Relaxed surfaces of Y3SiO (Pnma)

Miller indices refer to the conventional cell with roughly a = 7.2 Å, b = 9.2 Å, c = 6.2 Å. A slab's termination, or an adsorbate's site, needn't be the most stable one. Unless it was free, the lattice is the bulk crystal's, which may come from another functional.

A (100) slab (4 O, 4 Si and 12 Y atoms, net moment 8.3 μB), relaxed in RPBE with the first 8 atoms held:
20
Lattice="6.3154 0 0 0 9.2244 0 0 0 21.7187" pbc="T T F"
Y 2.445 6.918 9.239
Si 0.346 2.306 9.829
Y 5.234 5.085 10.393
Y 5.234 8.751 10.393
Y 2.076 0.473 11.326
Y 2.076 4.139 11.326
Si 3.504 6.918 11.89
Y 5.603 2.306 12.48
Y 1.13 0.434 7.834
Y 1.13 4.178 7.834
Si 6.156 6.918 8.208
Y 3.81 2.306 8.844
O 3.02 0.086 9.146
O 3.02 4.526 9.146
O 6.178 4.698 12.572
O 6.178 9.138 12.572
Y 0.652 6.918 12.874
Si 2.998 2.306 13.51
Y 4.287 5.047 13.885
Y 4.287 8.79 13.885

A (100) slab (4 O, 4 Si and 12 Y atoms, net moment 8.8 μB), relaxed in RPBE with the first 10 atoms held:
20
Lattice="6.3154 0 0 0 9.2244 0 0 0 21.7187" pbc="T T F"
Y 1.13 0.434 6.584
Y 1.13 4.178 6.584
Si 6.156 6.918 6.958
Y 3.81 2.306 7.594
O 3.02 0.086 7.896
O 3.02 4.526 7.896
Y 2.445 6.918 7.989
Si 0.346 2.306 8.579
Y 5.234 5.085 9.143
Y 5.234 8.751 9.143
Y 2.085 0.46 10.118
Y 2.085 4.152 10.118
Si 3.406 6.918 10.685
Y 5.883 2.306 11.348
O 6.244 4.695 11.332
O 6.244 9.141 11.332
Y 0.665 6.918 11.665
Si 3.15 2.306 12.169
Y 4.326 5.04 12.62
Y 4.326 8.797 12.62

A (100) slab with N added as an adsorbate (1 N, 4 O, 4 Si and 12 Y atoms, net moment 3.2 μB), relaxed in RPBE with the first 10 atoms held:
21
Lattice="6.3154 0 0 0 9.2244 0 0 0 21.7187" pbc="T T F"
Y 1.13 0.434 6.584
Y 1.13 4.178 6.584
Si 6.156 6.918 6.958
Y 3.81 2.306 7.594
O 3.02 0.086 7.896
O 3.02 4.526 7.896
Y 2.445 6.918 7.989
Si 0.346 2.306 8.579
Y 5.234 5.085 9.143
Y 5.234 8.751 9.143
Y 2.056 0.361 10.052
Y 2.056 4.252 10.051
Si 3.4 6.918 10.652
O 6.297 4.683 11.298
O 6.296 9.154 11.297
Y 6.097 2.306 11.429
Si 3.259 2.307 11.837
Y 0.675 6.919 11.84
Y 4.444 5.129 12.683
Y 4.443 8.708 12.684
N 5.425 6.918 13.349

A (111) slab (12 O, 12 Si and 36 Y atoms, net moment 15 μB), relaxed in r2SCAN with the first 24 atoms held:
60
Lattice="9.5919 0 0 4.0785 10.3129 0 0 0 27.9329" pbc="T T F"
Y 0.402 0.347 11.709
O 5.513 5.952 11.861
O 10.309 5.952 11.861
Y 6.547 1.244 12.013
Y 3.146 5.225 12.248
Y 10.922 8.17 12.557
Si 4.317 2.71 13.142
Y 7.881 9.915 13.15
Y 5.208 7.679 13.505
Si 8.651 2.463 13.619
Y 6.547 4.479 13.688
O 5.513 10.018 13.966
O 10.309 10.018 13.966
Y 9.993 5.245 14.245
Si 7.889 7.26 14.313
Y 1.74 2.045 14.427
Si 12.223 7.014 14.79
Y 12.738 10.122 14.783
Y 5.618 1.554 15.376
Y 3.802 4.499 15.685
Y 9.993 8.48 15.92
O 6.231 3.772 16.072
O 11.027 3.772 16.072
Y 6.547 9.376 16.224
Y 10.688 3.323 8.015
O 5.255 8.034 7.968
Y 7.254 7.358 8.063
Y 5.067 10.124 8.344
Si 8.344 4.815 8.886
Y 7.873 1.803 9.036
Si 3.093 4.675 9.398
Y 9.268 9.894 9.439
Y 10.643 6.611 9.583
O 10.287 1.885 9.716
O 5.659 1.828 9.834
Si 12.013 9.39 9.948
Y 4.533 7.297 9.961
Y 5.811 4.147 10.295
Y 3.158 1.976 10.48
Si 6.693 9.241 10.578
Y 9.666 3.719 11.216
Y 7.85 6.714 11.45
Y 8.645 3.058 16.434
Y 6.822 5.97 16.725
Si 0.269 0.525 17.446
Y 3.742 7.745 17.47
Y 10.755 5.536 17.696
Y 2.433 2.382 17.763
Si 4.481 0.281 17.973
O 10.85 7.834 18.082
O 6.196 7.84 18.194
Si 3.875 4.993 18.537
Y 5.974 2.969 18.551
Y 11.334 10.157 18.601
Y 8.666 7.881 18.895
Si 8.202 4.953 19.038
Y 5.954 9.779 19.577
O 7.256 1.631 19.792
Y 9.168 2.428 19.876
Y 5.822 6.409 19.941

A (121) slab (16 O, 16 Si and 48 Y atoms, net moment 17.9 μB), relaxed in r2SCAN:
80
Lattice="9.5919 0 0 -1.4348 13.1839 0 0 0 29.0341" pbc="T T F"
Y -0.399 11.603 7.688
Y 1.103 1.773 8.305
Y -0.855 8.195 8.549
Y 3.893 10.786 8.637
Si 6.719 10.317 8.781
Y 6.468 13.139 8.913
Y 2.98 7.239 9.331
Si 1.235 9.904 9.329
O -0.668 13.008 9.538
Y 7.036 5.496 9.633
O 4.284 12.831 9.648
Si 8.26 2.829 9.691
O 4.928 6.345 9.797
O -0.513 6.409 9.801
Si 2.99 2.578 10.193
Y 1.774 12.806 10.23
Y 0.854 4.695 10.405
Y 5.732 1.769 10.794
Y 5.579 8.363 10.849
Y -0.967 10.888 10.986
Y 0.181 1.142 11.521
Y 4.422 4.915 11.545
Y 5.174 11.614 11.608
Y -0.389 7.497 11.822
Y 2.431 9.696 12.013
Si 2.341 6.8 12.168
Y 7.892 3.756 12.71
Si 6.654 6.397 12.707
O 5.508 2.918 12.821
O 0.056 9.573 12.901
O 4.846 9.558 12.923
Y 3.147 2.12 13.047
O 0.714 2.817 13.005
Si 2.875 12.637 12.993
Si 7.304 12.33 13.438
Y 7.164 9.429 13.729
Y 6.547 0.967 14.104
Y 1.356 4.813 14.137
Y 0.34 11.567 14.115
Y 4.419 7.466 14.175
Y 0.401 1.523 14.93
Y 5.173 4.106 14.919
Y 1.094 8.208 14.859
Y 4.157 10.86 14.897
Y 7.941 6.245 15.305
Si 7.802 3.344 15.596
Y 3.801 0.37 15.987
Si 2.639 3.037 16.041
O 4.8 12.856 16.029
O 0.667 6.115 16.111
O 5.458 6.1 16.133
O 0.006 12.755 16.214
Si 8.451 9.276 16.327
Y 7.214 11.917 16.324
Si 3.172 8.874 16.866
Y 3.082 5.978 17.021
Y 5.903 8.177 17.212
Y 0.339 4.06 17.426
Y 6.768 1.348 17.513
Y 1.092 10.759 17.489
Y 6.48 4.785 18.048
Y 1.216 0.721 18.24
Y -0.065 7.311 18.185
Y 4.659 10.979 18.629
Y 3.74 2.867 18.804
Si 2.524 13.095 18.841
O 0.585 9.329 19.238
O 6.026 9.265 19.233
Si 6.845 12.844 19.343
O 1.229 2.842 19.386
Y 8.069 10.178 19.401
O 6.182 2.666 19.496
Si 4.278 5.769 19.706
Y 2.533 8.434 19.703
Y 8.637 2.534 20.121
Si 8.387 5.356 20.253
Y 1.62 4.887 20.398
Y 6.369 7.478 20.485
Y 5.845 0.717 20.729
Y 5.912 4.071 21.346

A (010) slab (16 O, 16 Si and 48 Y atoms, net moment 9.9 μB), relaxed in r2SCAN:
80
Lattice="7.2721 0 0 0 12.5093 0 0 0 33.6161" pbc="T T F"
O 3.456 2.808 7.912
O 3.456 9.062 7.912
Y 4.872 1.237 8.139
Y 4.872 7.492 8.139
Y 1.432 2.19 8.243
Y 1.432 8.445 8.243
Y 3.879 3.911 9.844
Y 3.879 10.165 9.844
Si 2.802 0.353 9.97
Si 6.466 2.733 9.976
Y 0.17 5.489 10.008
Si 2.802 6.608 9.97
Si 6.466 8.988 9.976
Y 0.17 11.744 10.008
Y 4.97 1.072 11.76
Y 1.363 2.065 11.76
Y 4.97 7.327 11.76
Y 1.363 8.319 11.76
O 3.662 3.153 12.238
O 7.26 6.234 12.213
O 3.662 9.408 12.238
O 7.26 12.489 12.213
Y 5.888 4.185 12.714
Y 2.306 5.162 12.675
Y 5.888 10.44 12.714
Y 2.306 11.417 12.675
Y 7.079 0.704 14.507
Y 3.424 2.428 14.529
Si 0.803 3.489 14.52
Si 4.442 5.922 14.517
Y 7.079 6.959 14.507
Y 3.424 8.683 14.529
Si 0.803 9.743 14.52
Si 4.442 12.177 14.517
Y 5.911 4.209 16.339
Y 2.285 5.195 16.337
Y 5.911 10.463 16.339
Y 2.285 11.45 16.337
O 7.271 0.01 16.806
O 3.637 3.137 16.81
O 7.271 6.265 16.806
O 3.637 9.392 16.81
Y 4.998 1.081 17.277
Y 1.351 2.068 17.279
Y 4.998 7.336 17.277
Y 1.351 8.322 17.279
Si 2.833 0.362 19.096
Si 6.466 2.795 19.099
Y 3.829 3.831 19.11
Y 0.212 5.555 19.087
Si 2.833 6.616 19.096
Si 6.466 9.049 19.099
Y 3.829 10.086 19.11
Y 0.212 11.81 19.087
Y 5.02 1.058 20.902
Y 1.33 2.035 20.942
Y 5.02 7.312 20.902
Y 1.33 8.289 20.942
O 7.246 0.026 21.378
O 3.648 3.107 21.403
O 7.246 6.281 21.378
O 3.648 9.361 21.403
Y 5.938 4.199 21.856
Y 2.273 5.192 21.856
Y 5.938 10.454 21.856
Y 2.273 11.447 21.856
Y 3.466 2.362 23.609
Si 0.834 3.48 23.646
Si 4.443 5.86 23.64
Y 3.466 8.617 23.609
Si 0.834 9.735 23.646
Si 4.443 12.115 23.64
Y 7.029 0.783 23.772
Y 7.029 7.038 23.772
Y 2.204 5.318 25.373
Y 2.204 11.572 25.373
Y 6.036 4.364 25.477
Y 6.036 10.619 25.477
O 0.18 5.935 25.704
O 0.18 12.19 25.704

A (112) slab (16 O, 16 Si and 48 Y atoms, net moment 22.3 μB), relaxed in r2SCAN with the first 32 atoms held:
80
Lattice="11.6942 0 0 -2.6498 12.9943 0 0 0 26.2648" pbc="T T F"
Y 7.647 0.193 11.545
Y 1.786 6.818 11.474
Y 7.766 3.746 11.618
Si -0.034 9.382 11.691
O 9.433 2.02 11.762
Y 10.027 7.069 11.753
Si 4.556 7.653 11.832
O 8.108 8.517 11.762
Y 6.189 9.965 11.771
Y 11.1 0.294 11.906
Y -0.475 3.847 11.979
Y 2.736 10.216 12.049
Si 4.877 0.048 12.441
Y 4.639 4.832 12.565
Y 2.378 1.861 13.07
O 0 6.021 13.132
O -1.325 12.518 13.132
Y 9.316 10.181 13.195
Y 7.055 7.21 13.7
Si 6.817 11.995 13.824
Y 8.958 1.826 14.215
Y 0.475 8.195 14.286
Si 7.138 4.39 14.432
Y 0.594 11.749 14.359
Y 5.505 2.077 14.494
O 3.586 3.525 14.503
Y 1.667 4.973 14.512
O 2.261 10.022 14.503
Si 0.034 2.661 14.574
Y 3.928 8.296 14.647
Y 4.047 11.849 14.72
Y 9.908 5.224 14.791
Y 9.218 7.271 7.692
O -1.357 8.953 8.241
Y 6.939 4.025 8.341
Si 6.727 8.886 8.346
Y 6.118 11.686 8.708
Y 0.466 5.215 8.805
Si 7.173 1.303 8.897
Y 0.65 8.68 8.888
Y 1.749 1.825 9.011
O 2.289 7.023 9.085
Y 2.625 12.129 9.136
Y 3.912 5.434 9.197
Si 8.864 12.732 9.155
Y 9.834 2.157 9.349
Y 4.029 8.869 9.251
O 3.526 0.539 9.371
Si 9.358 5.079 9.611
Y 9.06 9.862 9.743
O 5.844 4.516 10.294
Y 6.92 6.859 10.324
O 4.454 10.986 10.323
Y 4.781 2.19 10.407
Si 2.301 3.967 11.019
Y -0.167 12.181 10.969
Si 9.387 8.07 15.265
Y -2.482 12.855 15.342
O 7.208 1.045 15.938
Y 4.773 5.186 15.897
Y 6.92 9.861 15.914
O 5.843 7.496 15.997
Y 2.642 2.242 16.403
Si 2.341 6.962 16.608
O 8.121 11.525 16.91
Y 7.639 3.144 17.017
Y 7.778 6.568 17.038
Y 1.702 9.818 17.057
Si 0.13 12.426 17.067
Y 6.372 12.902 17.139
O 9.434 4.979 17.169
Y 10.983 3.345 17.348
Y -1.711 10.234 17.365
Si 4.462 10.72 17.381
Y -0.398 6.914 17.547
Y 5.523 0.345 17.561
Si 4.919 3.158 17.894
Y 4.725 7.992 17.951
O -0.103 8.961 17.999
Y 2.601 4.852 18.535

A (221) slab (16 O, 16 Si and 48 Y atoms, net moment 18.3 μB), relaxed in r2SCAN with the first 34 atoms held:
80
Lattice="11.6942 0 0 4.5222 13.7447 0 0 0 25.6663" pbc="T T F"
Si 2.616 2.803 10.963
Si 9.467 6.173 11.109
Y 7.647 11.458 11.161
Y 14.227 10.317 11.281
Y 11.1 11.754 11.39
Y 14.072 13.706 11.384
O 10.758 2.153 11.537
O 7.172 9.025 11.537
Y 11.966 4.344 11.69
Y 3.244 6.296 11.685
Y 11.811 7.733 11.794
Y 6.697 6.593 11.914
Si 4.877 11.877 11.966
Si 7.206 1.502 12.111
Y 4.436 0.62 12.323
Y 0.983 0.988 12.397
O 4.911 4.999 12.833
O 13.019 11.872 12.833
Y 8.839 9.011 13.27
Y 5.386 9.379 13.343
Si 14.31 8.496 13.555
Si 9.467 11.866 13.701
Y 3.125 3.405 13.752
Y 9.705 2.265 13.872
Y 6.578 3.702 13.982
Y 9.55 5.654 13.976
O 2.65 0.973 14.129
O 10.758 7.845 14.129
Y 11.966 10.037 14.282
Y 14.938 11.989 14.276
Y 11.811 13.426 14.385
Y 6.697 12.285 14.506
Si 12.049 3.825 14.557
Si 7.206 7.195 14.703
Y 13.356 11.47 8.296
Y 9.811 11.728 8.328
O 1.292 0.554 8.44
Si 7.206 10.846 8.399
Si 9.526 0.383 8.555
Y 7.434 5.441 8.637
Y 2.51 4.677 8.819
Y 11.134 6.106 8.8
Y 14.008 8.042 8.899
O 3.412 10.119 9.017
Y 4.86 12.431 8.989
Y 3.291 0.565 9.12
Y 6.862 1.132 9.132
Y 11.7 2.069 9.154
O 7.142 3.378 9.262
Si 4.851 6.32 9.33
Si 11.611 9.513 9.362
Y 8.816 8.671 9.806
Y 5.418 9.148 9.808
O 13.013 6.197 10.223
O 9.428 12.946 10.24
Y 8.872 3.319 10.75
Y 5.37 3.689 10.764
Y 4.432 6.325 14.946
Y 12.633 6.649 14.897
O 5.021 10.833 15.363
O 8.476 3.759 15.457
Y 4.393 0.839 15.815
Y 1.034 1.443 16.146
Si 9.931 0.477 16.302
Si 4.942 3.661 16.332
O 2.598 6.603 16.426
Y 9.758 7.866 16.425
Y 6.476 9.361 16.54
Y 14.519 8.833 16.616
Y 9.562 11.404 16.576
O 10.922 13.56 16.613
Y 7.521 1.965 16.746
Y 7.33 5.354 16.876
Y 10.469 3.769 16.955
Y 2.314 4.487 17.076
Si 11.803 9.61 17.176
Y 4.561 11.981 17.316
Y 12.719 12.24 17.343
Si 7.178 12.826 17.293
O 12.416 3.116 17.594

A (111) slab (12 O, 12 Si and 36 Y atoms, net moment 12.8 μB), relaxed in r2SCAN with the first 23 atoms held:
60
Lattice="9.5919 0 0 4.0785 10.3129 0 0 0 27.7811" pbc="T T F"
Y 4.48 2.528 11.709
O 4.796 8.133 11.861
O 9.592 8.133 11.861
Y 10.625 3.424 12.013
Y 7.224 7.406 12.248
Y 1.331 0.037 12.557
Y 7.881 1.782 13.15
Si 8.395 4.891 13.142
Y 9.286 9.859 13.505
Si 3.137 4.644 13.619
Y 10.625 6.66 13.688
O 5.513 1.886 13.966
O 10.309 1.886 13.966
Y 4.48 7.425 14.245
Si 11.968 9.441 14.313
Y 5.819 4.225 14.427
Y 3.146 1.99 14.783
Si 6.71 9.194 14.79
Y 9.696 3.734 15.376
Y 7.881 6.679 15.685
Y 0.402 0.347 15.92
O 5.513 5.952 16.072
O 10.309 5.952 16.072
Y 5.171 5.485 8.003
Y 11.393 9.44 8.037
O 9.372 10.245 7.96
O 13.34 10.256 8.145
Y 5.046 1.995 8.354
Si 2.793 6.913 8.908
Y 2.367 4 9.075
Y 9.305 1.696 9.374
Si 7.124 6.873 9.401
Y 5.029 8.909 9.388
O 4.793 4.053 9.729
O 9.748 4.029 9.849
Y 8.622 9.484 9.936
Si 2.464 1.275 10.01
Y 9.858 6.329 10.297
Y 7.268 4.13 10.452
Si 6.711 1.104 10.576
Y 4.205 5.93 11.205
Y 11.959 8.86 11.497
Y 6.551 1.267 16.235
Y 3.148 5.217 16.473
Y 10.924 8.189 16.718
Si 4.359 2.737 17.419
Y 7.826 9.928 17.447
Y 5.206 7.721 17.714
Y 6.511 4.582 17.789
Si 8.607 2.515 18.026
O 5.309 10.033 18.095
O 10.301 10.05 18.179
Y 9.967 5.277 18.393
Y 1.798 1.986 18.533
Si 7.921 7.223 18.531
Y 12.719 10.116 18.914
Si 12.228 7.125 19.058
Y 5.853 1.65 19.588
Y 3.699 4.595 19.77
Y 9.888 8.615 19.95

A (120) slab (12 O, 12 Si and 36 Y atoms, net moment 14.2 μB), relaxed in r2SCAN:
60
Lattice="6.2547 0 0 0 17.1873 0 0 0 26.6282" pbc="T T F"
Y 5.474 4.212 7.935
Si 5.927 1.321 8.077
Y 1.597 13.604 8.186
Y 2.534 1.933 8.512
Y 3.814 10.311 8.572
O 6.083 6.224 8.717
Y 4.348 16.098 8.74
O 6.169 14.822 8.85
Si 0.437 11.057 8.875
Y 0.91 8.19 9.076
Y 4.143 7.057 9.688
Si 3.452 4.197 9.923
Y 1.065 16.474 10.051
O 3.135 0.648 10.322
O 3.22 9.282 10.443
Y 5.456 13.233 10.354
Y 0.805 5.157 10.59
Y 5.199 2.049 10.749
Si 2.762 14.204 10.755
Y 2.094 11.41 11.249
Y 5.247 10.107 11.603
Y 2.069 2.324 11.979
Si 5.895 7.326 11.965
Y 3.856 16.425 12.189
O 0.03 3.708 12.33
Y 2.414 8.178 12.435
O 0.02 12.299 12.392
Y 4.203 5.092 12.64
Si 0.359 0.1 12.758
Y 1.066 14.474 13.129
Y 4.194 13.218 13.499
Si 3.486 10.405 13.87
Y 1.075 5.412 13.989
Y 5.541 2.327 14.194
O 3.147 15.392 14.236
O 3.157 6.797 14.299
Y 0.729 11.267 14.439
Y 5.196 8.18 14.65
Si 2.767 3.178 14.663
Y 2.12 0.397 15.025
Y 5.221 16.282 15.38
Y 2.071 8.456 15.88
Si 5.889 13.488 15.873
Y 3.932 5.347 16.038
O 0.093 1.223 16.186
O 0.008 9.857 16.306
Y 2.328 14.459 16.274
Y 4.193 11.218 16.577
Si 0.325 6.307 16.706
Y 1.015 3.448 16.94
Y 4.038 2.315 17.552
O 3.042 12.87 17.778
Si 3.564 16.635 17.754
O 2.956 4.28 17.911
Y 1.22 11.594 17.888
Y 0.687 0.193 18.056
Y 5.661 8.572 18.116
Y 4.725 14.088 18.442
Si 2.799 9.184 18.551
Y 2.346 6.293 18.694

A (301) slab (20 O, 20 Si and 60 Y atoms, net moment 26.9 μB), relaxed in r2SCAN:
100
Lattice="9.1581 0 0 0 20.1238 0 0 0 25.3772" pbc="T T F"
Si 6.869 2.354 7.639
Y 5.03 7.999 7.739
Y 8.707 7.999 7.739
Y 6.869 5.227 7.92
Si 6.869 13.087 7.885
Y 0.421 11.497 8.004
Y 4.158 11.497 8.004
Si 2.29 9.208 8.14
Y 6.869 16.139 8.084
Y 2.29 15.663 8.19
O 4.613 5.752 8.306
O 9.124 5.752 8.306
Y 5.035 0.199 8.537
Y 8.702 0.199 8.537
O 4.64 15.861 8.587
O 9.097 15.861 8.587
Y 0.466 3.458 8.703
Y 4.113 3.458 8.703
Y 2.29 6.355 8.758
Si 2.29 18.76 8.793
Y 6.869 10.978 9.84
Si 6.869 8.041 9.902
Y 5.044 14.028 9.893
Y 8.693 14.028 9.893
Si 6.869 18.722 10.045
O 4.585 1.559 10.328
O 9.152 1.559 10.328
O 0.035 11.582 10.288
O 4.544 11.582 10.288
Y 0.311 17.268 10.267
Y 4.268 17.268 10.267
Y 2.29 1.017 10.386
Y 6.869 2.449 10.534
Si 2.29 4.391 10.75
Y 5.049 5.936 10.794
Y 8.688 5.936 10.794
Y 0.508 9.186 10.814
Y 4.071 9.186 10.814
Y 2.29 12.297 10.772
Si 2.29 15.227 11
Y 5.073 19.989 12.133
Y 8.664 19.989 12.133
Si 6.869 14.013 12.201
Y 6.869 16.927 12.406
Y 0.492 3.098 12.605
Y 4.087 3.098 12.605
Si 6.869 4.555 12.591
Y 2.29 6.684 12.618
O 0 7.434 12.689
O 4.579 7.434 12.689
O 0 17.496 12.689
O 4.579 17.496 12.689
Y 6.869 8.184 12.76
Si 2.29 10.313 12.786
Y 5.071 11.77 12.772
Y 8.666 11.77 12.772
Y 2.29 18.065 12.971
Si 2.29 0.855 13.176
Y 0.494 15.003 13.244
Y 4.085 15.003 13.244
Si 6.869 19.765 14.377
Y 6.869 2.571 14.605
Y 5.087 5.682 14.563
Y 8.65 5.682 14.563
Y 0.47 8.932 14.583
Y 4.109 8.932 14.583
Si 6.869 10.477 14.628
Y 2.29 12.419 14.843
O 0.006 13.309 15.049
O 4.573 13.309 15.049
Y 6.869 13.851 14.991
O 4.614 3.286 15.089
O 9.124 3.286 15.089
Y 4.89 17.724 15.11
Y 8.847 17.724 15.11
Si 2.29 16.27 15.333
Y 0.465 0.84 15.484
Y 4.114 0.84 15.484
Y 2.29 3.89 15.538
Si 2.29 6.827 15.475
Y 6.869 8.514 16.62
Si 6.869 16.232 16.585
Y 5.045 11.41 16.675
Y 8.692 11.41 16.675
Y 0.456 14.669 16.84
Y 4.123 14.669 16.84
O 0.061 19.131 16.79
O 4.518 19.131 16.79
O 0.034 9.117 17.071
O 4.545 9.117 17.071
Si 6.869 5.66 17.238
Y 6.869 19.329 17.187
Y 2.29 18.852 17.293
Y 5 3.371 17.373
Y 8.737 3.371 17.373
Si 2.29 1.781 17.492
Y 2.29 9.641 17.458
Y 0.451 6.869 17.638
Y 4.128 6.869 17.638
Si 2.29 12.514 17.738

A (031) slab (16 O, 16 Si and 48 Y atoms, net moment 18 μB), relaxed in r2SCAN:
80
Lattice="7.2721 0 0 0 20.8796 0 0 0 26.2735" pbc="T T F"
O 0.325 1.906 8.04
Si 0.846 6.1 8.374
Si 2.843 16.456 8.398
Y 2.27 1.147 8.568
Y 1.163 11.562 8.595
Y 6.141 0.513 8.806
Y 3.441 5.187 8.797
Y 0.213 15.624 8.774
Y 2.353 8.408 9.026
Y 1.381 18.833 9.036
O 7.196 9.699 9.118
Y 5.041 10.777 9.064
O 3.482 19.998 9.104
Y 7.144 3.615 9.335
Y 6.038 7.667 9.439
Y 4.843 18.168 9.372
Y 3.709 14.011 9.459
Si 4.433 2.653 9.83
Si 6.429 13.166 9.855
O 3.714 6.841 10.332
O 7.225 17.248 10.353
Si 2.808 11.028 10.835
Si 0.795 0.497 10.958
Y 1.339 6.093 11.323
Y 2.261 16.533 11.348
Y 3.416 20.454 11.393
Y 0.251 9.98 11.473
Y 5.046 5.166 11.731
Y 5.841 15.619 11.71
Y 2.264 2.867 11.801
O 7.263 4.021 11.754
Y 1.29 13.301 11.844
O 3.596 14.46 11.759
Y 3.852 8.509 12.084
Y 7.03 18.906 12.093
Y 5.923 1.945 12.21
Y 4.965 12.38 12.268
Si 6.46 7.531 12.605
Si 4.414 17.99 12.591
O 3.655 1.21 13.121
O 0.019 11.642 13.152
Si 2.824 5.322 13.668
Si 0.778 15.742 13.683
Y 1.329 0.473 14.006
Y 2.287 10.908 14.063
Y 0.216 4.343 14.19
Y 3.394 14.826 14.181
Y 4.926 20.431 14.429
Y 1.41 7.686 14.543
O 3.627 8.832 14.519
Y 5.9 9.985 14.472
O 7.232 19.272 14.515
Y 2.205 18.113 14.564
Y 3.887 2.872 14.8
Y 7.052 13.278 14.88
Y 5.897 17.199 14.926
Y 4.975 6.76 14.95
Si 4.431 12.355 15.316
Si 6.444 1.825 15.439
O 0.078 6.012 15.942
O 3.589 16.484 15.92
Si 0.797 10.199 16.444
Si 2.793 20.566 16.418
Y 2.402 5.186 16.835
Y 0.073 19.721 16.814
Y 3.508 9.238 16.938
Y 1.207 15.564 16.902
Y 1.405 2.075 17.209
O 3.56 3.154 17.155
Y 5.989 4.445 17.248
O 7.118 13.734 17.169
Y 5.017 14.899 17.238
Y 7.077 7.665 17.476
Y 2.505 12.34 17.468
Y 3.849 18.109 17.499
Y 4.799 1.291 17.678
Y 5.906 11.705 17.705
Si 4.482 6.753 17.9
Si 6.479 17.276 17.876
O 3.961 10.946 18.234

A (201) slab (16 O, 16 Si and 48 Y atoms, net moment 22.3 μB), relaxed in r2SCAN with the first 31 atoms held:
80
Lattice="9.1581 0 0 0 14.4695 0 0 0 27.5329" pbc="T T F"
Si 6.869 12.807 11.492
Si 2.29 9.087 11.668
Y 5.047 10.592 11.912
Y 8.69 10.592 11.912
Y 6.869 1.245 12.014
Y 5.047 4.211 12.408
Y 8.69 4.211 12.408
O 0 1.753 12.544
O 4.579 1.753 12.544
Y 0.468 13.763 12.68
Y 4.111 13.763 12.68
Y 2.29 2.26 13.073
Y 0.468 7.382 13.176
Y 4.111 7.382 13.176
Si 6.869 8.888 13.419
Si 2.29 5.168 13.596
Y 2.29 10.98 13.937
O 0 11.691 14.116
O 4.579 11.691 14.116
Y 6.869 12.402 14.294
Si 6.869 3.744 14.635
Si 2.29 0.024 14.812
Y 5.047 1.53 15.055
Y 8.69 1.53 15.055
Y 6.869 6.653 15.158
Y 5.047 9.619 15.552
Y 8.69 9.619 15.552
O 0 7.16 15.687
O 4.579 7.16 15.687
Y 0.468 4.701 15.823
Y 4.111 4.701 15.823
Y 2.29 0.84 7.722
Y 6.869 1.356 8.01
O 4.657 0.734 8.192
O 9.081 0.734 8.192
Si 6.869 7.523 8.335
Si 2.29 3.623 8.651
Y 5.028 5.163 8.808
Y 8.709 5.163 8.808
Y 6.869 10.355 8.998
Y 4.994 13.212 9.234
Y 8.743 13.212 9.234
Y 0.464 8.374 9.546
Y 4.115 8.374 9.546
O 4.632 10.712 9.517
O 9.105 10.712 9.517
Y 2.29 11.284 9.902
Y 0.429 1.92 10.137
Y 4.15 1.92 10.137
Si 6.869 3.428 10.16
Si 2.29 14.167 10.391
Y 2.29 5.572 10.784
O 0.007 6.255 10.86
O 4.572 6.255 10.86
Y 6.869 6.999 11.132
Y 2.29 7.696 16.168
Y 0.459 12.83 16.251
Y 4.12 12.83 16.251
Si 6.869 14.343 16.536
Si 2.29 10.571 16.727
Y 2.29 1.835 17.086
O 4.581 2.605 17.32
O 9.156 2.605 17.32
Y 6.869 3.161 17.376
Si 2.29 5.456 18.062
Y 4.997 6.972 18.131
Y 8.74 6.972 18.131
Si 6.869 9.252 18.081
Y 6.869 12.119 18.184
Y 5.044 0.485 18.713
Y 8.693 0.485 18.713
O 0.034 12.615 18.709
O 4.545 12.615 18.709
Y 0.457 10.333 18.862
Y 4.122 10.333 18.862
Y 2.29 13.085 19.193
Y 0.427 3.697 19.312
Y 4.152 3.697 19.312
Si 6.869 5.163 19.28
Si 2.29 1.403 19.907

A (221) slab (16 O, 16 Si and 48 Y atoms, net moment 17.7 μB), relaxed in r2SCAN with the first 35 atoms held:
80
Lattice="11.6942 0 0 4.5222 13.7447 0 0 0 25.2298" pbc="T T F"
Y 13.361 11.37 10.678
Y 9.908 11.738 10.751
Si 7.138 10.856 10.963
Si 9.467 0.481 11.109
Y 7.647 5.765 11.161
Y 2.533 4.625 11.281
Y 11.1 6.062 11.39
Y 14.072 8.014 11.384
O 7.172 3.333 11.537
O 3.586 10.205 11.537
Y 3.244 0.604 11.685
Y 4.794 12.396 11.69
Y 11.811 2.041 11.794
Y 6.697 0.901 11.914
Si 4.877 6.185 11.966
Si 11.728 9.555 12.111
Y 8.958 8.672 12.323
Y 5.505 9.04 12.397
O 13.019 6.179 12.833
O 9.433 13.051 12.833
Y 8.839 3.318 13.27
Y 5.386 3.686 13.343
Si 2.616 2.803 13.555
Si 9.467 6.173 13.701
Y 7.647 11.458 13.752
Y 14.227 10.317 13.872
Y 11.1 11.754 13.982
Y 14.072 13.706 13.976
O 10.758 2.153 14.129
O 7.172 9.025 14.129
Y 11.966 4.344 14.282
Y 3.244 6.296 14.276
Y 11.811 7.733 14.385
Y 6.697 6.593 14.506
Si 4.877 11.877 14.557
O 9.072 1.184 8.069
Y 13.329 5.807 8.331
Y 9.792 6.034 8.33
Si 7.191 5.168 8.384
O 5.806 8.585 8.448
Si 14.048 8.475 8.542
Y 11.997 13.554 8.566
Y 11.018 0.53 8.704
Y 7.011 12.754 8.829
Y 2.296 2.367 8.907
O 3.401 4.44 9.036
Y 4.842 6.731 8.99
Y 7.8 8.632 9.114
Y 11.388 9.183 9.1
Y 4.55 10.12 9.156
O 11.669 11.429 9.222
Si 4.878 0.658 9.337
Si 11.573 3.828 9.368
Y 8.763 2.846 9.528
Y 5.403 3.485 9.858
O 1.333 0.515 10.212
O 9.4 7.22 10.259
Si 7.199 1.516 14.713
Y 4.44 0.639 14.932
Y 0.945 0.962 14.883
O 5.029 5.12 15.366
O 13.016 11.829 15.416
Y 8.901 8.936 15.861
Y 5.515 9.382 15.863
Si 14.427 8.546 16.312
Si 9.484 11.749 16.342
O 2.621 0.912 16.416
Y 9.792 2.142 16.419
Y 6.456 3.662 16.538
Y 2.829 3.158 16.612
Y 9.562 5.749 16.583
O 10.911 7.873 16.625
Y 12.02 10.018 16.757
Y 14.864 11.95 16.862
Y 11.81 13.447 16.902
Y 6.897 12.591 17.03
Si 11.797 3.922 17.176
Y 4.56 6.314 17.314
Si 7.174 7.173 17.289
Y 12.719 6.543 17.357
